Relaxed structures: amorphous Co64B15Fe12Zr9

A learned potential made each cell by melting and quenching, and DFT then relaxed it at 0 K.

A cell of the glass, with its volume free (B15Co63Fe12Zr9), relaxed in r2SCAN:
99
Lattice="10.3357 0 0 0 10.3357 0 0 0 10.3357" pbc="T T T"
Fe 0.103 2.435 0.015
Co 4.566 2.256 0.095
Co 10.32 10.234 0.098
Co 6.481 4.419 0.248
Co 8.732 8.057 0.595
B 3.899 0.234 0.731
B 6.615 2.36 0.711
Co 4.806 8.461 0.81
Co 2.058 1.142 0.933
Zr 2.68 6.484 0.957
Co 5.939 0.384 1.144
Co 8.731 5.67 1.247
Co 6.645 6.906 1.169
Co 0.397 4.469 1.294
B 6.791 8.855 1.31
Co 4.907 5.479 1.562
Co 8.31 10.033 1.652
Co 8.259 3.331 1.791
Co 3.281 3.835 1.9
Co 9.828 1.334 2.108
Zr 0.844 9.136 2.149
Co 5.713 3.273 2.307
Co 0.299 6.664 2.386
Co 3.403 9.187 2.428
Co 1.213 2.75 2.531
Zr 3.925 1.342 2.914
Co 6.937 5.307 2.921
Co 4.888 7.251 3.106
Zr 8.288 7.629 3.221
Fe 5.963 9.353 3.247
Co 1.779 5.061 3.313
Zr 7.133 1.466 3.405
Co 9.435 4.723 3.469
Co 2.571 7.261 3.743
Fe 4.498 4.846 3.765
Co 9.035 10.079 3.91
Co 1.057 0.788 4.065
Co 9.518 2.4 4.241
B 2.368 9.482 4.219
Co 2.67 2.994 4.354
B 0.778 3.722 4.46
Co 0.417 8.546 4.608
Co 7.305 3.77 4.652
B 5.289 0.579 4.771
Co 0.314 6.194 4.953
Co 5.042 2.789 5.1
B 4.313 6.762 5.059
Fe 4.303 9.029 5.149
Co 6.248 7.577 5.168
Co 3.284 0.907 5.336
Co 8.103 5.881 5.315
Co 6.943 9.974 5.579
Co 5.767 5.301 5.767
Fe 8.645 8.094 5.836
Co 1.104 2.254 5.968
Fe 9.77 4.099 6.024
Zr 2.966 4.852 6.005
Co 2.427 7.552 5.984
Co 1.709 9.867 6.156
Fe 7.556 2.123 6.282
Zr 9.626 0.285 6.374
B 3.052 2.451 6.538
B 5.933 3.496 6.788
Co 0.347 7.946 6.867
Zr 5.087 1.104 7.187
Co 4.399 6.944 7.202
Co 7.774 4.442 7.293
Co 1.023 5.8 7.256
B 7.517 9.028 7.283
Fe 6.882 6.906 7.43
Co 5.575 8.902 7.415
Co 9.172 6.351 7.551
Co 3.262 9.237 7.67
Co 1.36 3.593 7.941
Co 9.337 2.432 8.009
B 9.841 4.466 8.105
Co 7.479 0.446 8.199
Co 4.012 3.23 8.171
Co 5.534 4.943 8.186
Fe 0.855 9.349 8.485
Zr 2.1 1.243 8.555
Co 2.231 7.35 8.56
Co 8.949 8.692 8.623
Co 3.071 5.315 8.716
B 9.479 0.56 8.812
Fe 6.803 2.886 8.76
B 4.236 8.177 9.138
Co 4.817 10.146 9.376
Co 7.803 6.273 9.487
Co 6.69 8.581 9.54
Co 0.609 5.389 9.589
B 6.284 1.159 9.686
Co 5.189 6.523 9.681
Co 8.77 4.063 9.774
B 4.339 4.432 10.129
Co 0.424 7.627 10.099
Fe 2.328 3.547 10.182
Fe 2.588 9.23 10.225
Co 8.275 1.417 10.317

A cell of the glass, with its volume free (B15Co65Fe12Zr9), relaxed in r2SCAN:
101
Lattice="10.4263 0 0 0 10.4263 0 0 0 10.4263" pbc="T T T"
Zr 5.588 4.619 0.091
Co 9.701 8.701 0.123
Co 3.612 9.245 0.056
B 2.576 0.532 0.214
Co 7.731 6.764 0.391
Co 6.391 0.763 0.716
Co 9.113 0.688 0.797
Co 7.936 2.774 0.818
Co 3.774 2.866 0.857
Fe 1.184 6.48 0.878
B 2.71 7.77 1.057
Co 1.39 9.261 1.123
Co 9.736 4.689 1.22
B 5.236 9.535 1.192
Co 1.68 4.026 1.275
Co 5.425 7.413 1.328
Co 7.564 9.045 1.266
Fe 1.597 1.677 1.668
B 9.965 2.646 1.708
Co 3.973 0.713 1.754
Fe 3.325 5.799 1.787
Fe 9.585 7.078 1.887
Co 7.468 4.919 1.963
Co 3.591 8.881 2.454
Co 9.78 9.347 2.532
Co 7.751 0.819 2.66
B 0.954 5.496 2.655
Co 5.227 5.019 2.924
Fe 7.234 7.225 2.888
Co 10.13 1.123 2.982
Zr 5.861 2.362 3.109
Co 5.79 9.519 3.113
Co 3.236 2.952 3.207
Co 8.66 3.107 3.189
Co 1.703 10.207 3.165
Fe 0.702 3.534 3.332
Co 9.459 5.464 3.541
Fe 4.629 7.207 3.614
Zr 1.595 7.697 3.643
Co 7.964 9.422 3.936
Co 2.829 5.141 4.034
Co 3.859 0.255 4.103
Fe 9.25 7.559 4.525
Co 1.726 1.491 4.564
B 10.201 2.057 4.614
B 4.675 3.986 4.62
Zr 7.199 5.104 4.725
Co 8.31 1.316 5.011
Co 0.764 5.723 5.007
Co 10.194 9.999 4.956
Co 6.547 7.827 5.13
Fe 6.101 0.149 5.271
Co 3.944 2.126 5.401
Fe 9.527 3.792 5.357
Co 4.838 5.878 5.469
Co 4.395 8.766 5.474
Co 1.385 3.496 5.6
Co 2.834 7.031 6.179
B 8.111 7.166 6.156
Co 3.361 4.264 6.333
Co 8.342 9.249 6.28
Zr 2.089 9.837 6.257
Co 0.082 1.562 6.476
Co 0.167 7.684 6.48
Co 9.192 5.607 6.668
Zr 5.864 3.521 6.869
B 5.03 7.317 6.909
B 8.907 0.591 6.966
Co 8.32 2.868 7
Co 6.678 6.166 7.098
Co 4.529 0.638 7.184
Co 2.42 2.059 7.2
Co 1.386 5.532 7.238
Co 7.03 0.916 7.258
Co 6.215 8.98 7.331
Co 0.233 3.515 7.798
Co 10.303 9.869 7.902
Co 4.088 5.776 7.952
B 2.372 3.976 8.132
Co 4.02 8.563 8.141
B 0.831 1.329 8.319
B 10.209 6.069 8.348
Zr 8.498 7.723 8.476
Co 4.195 3.117 8.644
Co 2.466 0.023 8.657
B 5.862 0.12 8.659
Co 9.174 1.659 8.741
Zr 1.494 7.841 8.92
Zr 8.425 4.506 9.117
Co 5.977 6.825 9.136
Fe 6.579 2.173 9.207
Fe 7.954 10.219 9.251
Co 2.102 2.389 9.603
Co 0.782 4.864 9.603
Co 4.414 1.044 9.734
Co 5.944 8.988 9.839
Co 3.006 4.823 9.896
Co 0.572 0.331 10.042
Co 3.823 6.934 10.025
B 9.861 6.455 10.084
Co 10.378 2.754 10.273

A cell of the glass, with its volume free (B15Co63Fe12Zr9), relaxed in r2SCAN:
99
Lattice="10.3499 0 0 0 10.3499 0 0 0 10.3499" pbc="T T T"
Co 9.922 0.845 0.222
B 2.606 4.552 0.155
Co 6.468 8.603 0.305
Co 4.176 9.748 0.276
Co 0.316 7.278 0.413
B 4.454 1.356 0.742
B 2.438 6.296 0.654
Zr 6.33 5.714 0.795
B 9.898 9.169 0.786
Co 4.139 7.489 0.948
Co 3.08 2.814 0.975
B 8.571 7.944 1.012
Zr 8.734 3 1.502
Fe 8.186 9.944 1.602
Co 3.798 5.01 1.743
Fe 8.918 6.039 1.85
Zr 1.646 9.528 1.75
Fe 1.109 1.908 1.904
Zr 0.935 4.847 1.852
Co 5.714 10.205 2.018
Co 3.511 0.959 2.518
Zr 5.606 2.693 2.504
Fe 2.378 7.029 2.685
Co 7.194 7.896 2.658
Co 9.735 8.25 2.738
Co 3.923 8.824 2.844
Co 5.071 6.646 2.943
Co 9.613 0.733 3.001
Co 7.225 4.972 3.177
Co 2.627 3.374 3.358
B 9.315 4.632 3.393
Fe 7.278 0.545 3.621
B 3.16 5.339 3.605
Co 0.147 3.023 3.739
B 5.17 0.571 3.935
Co 1.568 0.992 4.083
Fe 5.077 4.59 4.248
Co 8.828 6.466 4.173
Co 8.228 2.971 4.263
Co 5.687 8.767 4.255
Co 1.169 5.512 4.397
Co 0.25 9.52 4.532
Co 2.052 8.176 4.741
Co 8.202 8.844 4.749
Co 3.449 10.11 4.736
Fe 3.916 2.174 4.78
Co 6.562 6.675 4.766
Fe 3.991 6.915 4.979
Fe 6.312 2.118 5.226
Co 9.639 4.593 5.543
Co 3.158 4.709 5.578
Co 0.07 7.347 5.621
Zr 9.123 0.867 5.73
Co 7.114 4.638 5.696
Co 6.025 10.215 5.877
Zr 1.384 2.766 5.968
B 5.1 5.496 6.243
Co 8.25 7.167 6.448
Co 1.655 10.274 6.504
Co 5.025 3.493 6.569
Fe 3.883 8.788 6.591
Co 4.06 1.075 6.789
Fe 1.335 5.629 6.8
Co 5.807 7.479 6.765
Co 8.716 2.888 7.05
Co 9.922 9.089 7.115
Co 7.604 9.338 7.347
B 6.861 3.555 7.358
Co 1.714 7.933 7.382
Co 3.59 6.387 7.454
Co 6.559 1.525 7.557
Co 8.433 5.19 7.564
B 2.413 1.172 8.024
Co 0.108 4.079 8.026
Co 5.852 5.231 8.213
Co 0.492 1.628 8.269
Zr 3.063 3.611 8.302
Co 9.915 6.927 8.341
Co 5.519 9.78 8.264
Co 8.679 0.817 8.403
B 5.6 3.042 8.513
Co 3.117 9.721 8.531
Co 7.181 7.331 8.644
Co 4.884 7.737 9.032
Co 4.359 1.448 9.096
Co 7.504 3.499 9.248
Co 1.436 5.661 9.249
Fe 0.707 9.536 9.189
B 7.702 5.514 9.293
B 9.373 2.714 9.353
Co 8.702 8.967 9.518
Co 2.474 7.823 9.617
Co 4.006 5.709 9.703
Co 9.465 4.936 10.015
Co 2.168 1.016 10.142
B 8.579 6.788 10.106
Zr 6.737 1.03 10.165
Co 0.883 3.163 10.166
Co 5.063 3.527 10.348

A cell of the glass, with its volume free (B15Co65Fe12Zr9), relaxed in r2SCAN:
101
Lattice="10.4021 0 0 0 10.4021 0 0 0 10.4021" pbc="T T T"
Co 5.285 0.483 0.037
Co 3.794 2.458 0.098
Co 9.577 3.646 0.079
Fe 2.463 6.388 0.111
Co 1.686 3.986 0.258
Co 9.094 1.266 0.422
Zr 8.107 5.886 0.397
Co 6.36 8.331 0.414
Co 5.584 4.889 0.756
Co 0.085 9.739 0.751
B 3.603 4.556 0.927
Co 2.699 0.332 1.193
Co 0.12 7.387 1.17
Co 0.775 1.887 1.42
Fe 4.332 6.756 1.519
Co 8.408 8.696 1.478
B 4.341 1.247 1.635
Fe 7.109 0.484 1.688
Co 10.377 5.156 1.711
Co 2.157 8.304 1.753
Co 5.616 2.668 1.925
Co 6.606 6.879 2.207
Fe 3.087 2.97 2.287
Zr 4.786 9.253 2.349
B 1.148 10.32 2.338
Fe 8.956 3.184 2.364
Co 2.315 5.454 2.359
B 1.067 3.611 2.49
Co 9.362 0.686 2.691
Co 6.917 4.48 2.699
Co 4.569 4.829 3.063
Co 10.264 8.956 3.072
Zr 8.85 6.509 3.535
Co 4.53 1.114 3.571
Co 1.013 6.963 3.576
Co 3.449 7.347 3.749
Fe 7.659 9.097 3.655
Co 7.234 1.709 3.754
B 5.653 3.145 3.858
Co 2.215 9.414 3.938
B 2.05 4.104 3.974
B 6.12 0.003 4.08
Zr 1.471 1.597 4.117
Co 0.019 4.438 4.07
Co 9.534 2.416 4.595
Zr 5.901 6.843 4.614
Co 3.617 3.109 4.666
Fe 7.681 3.854 4.865
Co 4.622 9.306 4.93
Fe 9.386 0.03 4.992
B 1.447 5.51 5.008
B 3.372 0.423 5.124
Co 3.419 5.477 5.156
Co 10.167 8.299 5.284
Co 5.525 4.375 5.527
Co 1.904 7.362 5.723
Zr 5.51 1.767 5.881
Co 7.022 9.861 5.863
Co 1.403 3.682 6.04
Fe 10.086 5.998 6.012
B 3.867 7.477 5.994
Co 8.236 1.576 6.284
Co 8.24 7.783 6.398
Co 9.304 3.863 6.587
Co 7.328 5.644 6.554
Zr 1.649 9.757 6.615
Co 0.245 1.697 6.731
Co 2.819 1.657 6.655
Co 3.625 3.797 6.923
Co 5.677 8.175 6.852
Co 4.341 10.199 7.086
Co 4.914 6 7.238
Co 9.227 9.929 7.38
Co 7.131 3.223 7.45
B 5.376 3.982 7.689
Zr 2.177 5.765 7.735
Co 0.215 7.736 7.685
B 7.399 9.115 7.834
Fe 6.699 0.725 8.038
Co 3.428 8.132 8.004
Co 9.026 5.961 8.154
Co 4.725 2.107 8.39
Co 0.232 3.955 8.414
Fe 9.073 1.97 8.504
Co 2.172 2.763 8.538
Co 7.087 7.298 8.602
B 8.453 4.112 8.757
Co 6.54 5.074 8.882
Co 5.532 9.214 8.885
Fe 0.504 0.277 9.045
Co 3.113 0.297 9.045
Co 4.082 4.489 9.294
Co 4.88 6.804 9.504
Co 9.281 8.209 9.545
Co 1.473 8.43 9.546
Co 0.29 5.992 9.714
B 0.436 2.293 9.789
Co 7.859 10.067 9.766
B 1.97 1.605 10.219
Zr 6.911 2.736 10.15
Co 3.716 8.749 10.337
